Relaxed surfaces of Zn2AsN3 (Cmc21)

Miller indices refer to the conventional cell with roughly a = 9.5 Å, b = 5.5 Å, c = 5.1 Å. A slab's termination, or an adsorbate's site, needn't be the most stable one. Unless it was free, the lattice is the bulk crystal's, which may come from another functional.

A (100) slab (6 As, 18 N and 12 Zn atoms), relaxed in r2SCAN+rVV10:
36
Lattice="5.1417 0 0 0 5.559 0 0 0 26.7111" pbc="T T F"
N 4.537 1.042 7.053
N 1.966 4.517 7.053
Zn 2.641 0.763 7.203
Zn 0.07 4.796 7.203
As 5.025 1.854 8.526
As 2.454 3.705 8.526
N 1.747 2 8.552
N 4.317 3.559 8.552
N 4.547 1.042 10.033
N 1.976 4.517 10.033
Zn 2.543 0.879 10.189
Zn 5.114 4.68 10.189
Zn 5.113 1.895 11.744
Zn 2.542 3.664 11.744
N 1.974 1.751 11.887
N 4.545 3.808 11.887
N 4.332 0.782 13.356
As 2.474 0.922 13.356
As 5.045 4.637 13.356
N 1.761 4.777 13.356
N 1.974 1.751 14.825
N 4.545 3.808 14.825
Zn 5.113 1.895 14.967
Zn 2.542 3.664 14.967
Zn 2.543 0.879 16.523
Zn 5.114 4.68 16.523
N 4.547 1.042 16.678
N 1.976 4.517 16.678
As 5.025 1.854 18.185
N 1.747 2 18.159
N 4.317 3.559 18.159
As 2.454 3.705 18.185
Zn 2.641 0.763 19.508
Zn 0.07 4.796 19.508
N 4.537 1.042 19.658
N 1.966 4.517 19.658

A (010) slab (8 As, 24 N and 16 Zn atoms), relaxed in r2SCAN+rVV10:
48
Lattice="5.1417 0 0 0 9.5666 0 0 0 23.5011" pbc="T T F"
N 1.796 0 7.073
N 1.991 3.312 7.178
N 1.991 6.254 7.178
As 0.139 0 7.402
Zn 0.104 3.157 7.372
Zn 0.104 6.409 7.372
N 4.502 1.468 7.951
Zn 2.537 1.612 7.963
As 2.448 4.783 7.971
Zn 2.537 7.955 7.963
N 4.502 8.098 7.951
N 4.33 4.783 8.185
N 1.749 4.783 9.766
Zn 5.098 1.612 9.939
As 5.047 4.783 9.925
Zn 5.098 7.954 9.939
N 1.952 1.474 9.973
N 1.952 8.092 9.973
N 4.512 3.318 10.737
N 4.512 6.248 10.737
As 2.44 0 10.794
Zn 2.507 3.188 10.83
Zn 2.507 6.379 10.83
N 4.304 0 10.974
N 1.734 0 12.527
As 5.01 0 12.707
Zn 5.078 3.188 12.671
Zn 5.078 6.379 12.671
N 1.941 3.318 12.764
N 1.941 6.248 12.764
N 4.523 1.474 13.528
N 4.523 8.092 13.528
Zn 2.527 1.612 13.562
As 2.476 4.783 13.576
Zn 2.527 7.954 13.562
N 4.319 4.783 13.735
N 1.759 4.783 15.316
Zn 5.108 1.612 15.538
As 5.019 4.783 15.53
Zn 5.108 7.955 15.538
N 1.931 1.468 15.55
N 1.931 8.098 15.55
As 2.71 0 16.099
Zn 2.674 3.157 16.129
Zn 2.674 6.409 16.129
N 4.562 3.312 16.323
N 4.562 6.254 16.323
N 4.367 0 16.428

A (110) slab (6 As, 18 N and 12 Zn atoms), relaxed in r2SCAN+rVV10:
36
Lattice="5.1417 0 0 0 5.5322 0 0 0 27.0132" pbc="T T F"
N 4.547 1.894 7.022
N 1.769 3.7 7.037
Zn 2.66 1.999 7.273
As 0.111 3.438 7.341
N 4.51 4.496 8.546
Zn 5.134 0.824 8.617
Zn 2.533 4.582 8.666
N 1.971 0.953 8.834
As 2.456 1.809 10.302
N 1.959 3.498 10.324
Zn 5.099 3.668 10.316
N 4.318 1.723 10.415
N 1.74 0.945 11.771
As 5.023 0.88 11.898
Zn 2.519 4.535 11.932
N 4.522 4.725 11.893
N 4.527 1.735 13.354
Zn 2.523 1.777 13.533
Zn 5.094 3.648 13.48
N 1.956 3.69 13.66
N 1.951 0.7 15.12
Zn 5.09 0.89 15.081
As 2.452 4.545 15.115
N 4.311 4.48 15.243
N 1.747 3.702 16.598
Zn 2.528 1.757 16.697
N 4.53 1.927 16.689
As 5.027 3.616 16.711
N 4.542 4.472 18.179
Zn 5.104 0.843 18.347
Zn 2.563 4.601 18.396
N 1.939 0.929 18.467
As 2.682 1.987 19.672
Zn 0.089 3.426 19.74
N 4.34 1.725 19.976
N 1.976 3.531 19.991

A (100) slab (10 As, 30 N and 20 Zn atoms), relaxed in r2SCAN+rVV10 with the first 20 atoms held:
60
Lattice="5.1417 0 0 0 5.559 0 0 0 36.2777" pbc="T T F"
N 1.982 1.754 14.826
N 4.552 3.805 14.826
Zn 5.12 1.891 14.958
Zn 2.549 3.668 14.958
Zn 2.549 0.888 16.537
Zn 5.12 4.671 16.537
N 4.552 1.025 16.669
N 1.982 4.534 16.669
As 5.05 1.854 18.139
N 1.766 2.001 18.139
N 4.337 3.558 18.139
As 2.479 3.705 18.139
N 4.552 1.025 19.609
N 1.982 4.534 19.609
Zn 2.549 0.888 19.741
Zn 5.12 4.671 19.741
Zn 5.12 1.891 21.32
Zn 2.549 3.668 21.32
N 1.982 1.754 21.452
N 4.552 3.805 21.452
N 4.541 1.042 7.052
N 1.97 4.517 7.052
Zn 2.645 0.763 7.203
Zn 0.074 4.796 7.203
As 5.029 1.854 8.525
As 2.458 3.705 8.525
N 1.751 2 8.552
N 4.322 3.559 8.552
N 4.552 1.042 10.033
N 1.981 4.517 10.033
Zn 2.548 0.879 10.188
Zn 5.119 4.68 10.188
Zn 5.119 1.894 11.744
Zn 2.548 3.665 11.744
N 1.981 1.751 11.886
N 4.552 3.807 11.886
N 4.339 0.779 13.355
As 2.48 0.925 13.357
As 5.051 4.634 13.357
N 1.768 4.78 13.355
N 4.339 0.779 22.922
As 2.48 0.925 22.92
As 5.051 4.634 22.92
N 1.768 4.78 22.922
N 1.981 1.751 24.391
N 4.552 3.807 24.391
Zn 5.119 1.894 24.534
Zn 2.548 3.665 24.534
Zn 2.548 0.879 26.089
Zn 5.119 4.68 26.089
N 4.552 1.042 26.245
N 1.981 4.517 26.245
N 1.751 2 27.726
N 4.322 3.559 27.726
As 5.029 1.854 27.752
As 2.458 3.705 27.752
Zn 2.645 0.763 29.074
Zn 0.074 4.796 29.074
N 4.541 1.042 29.226
N 1.97 4.517 29.226
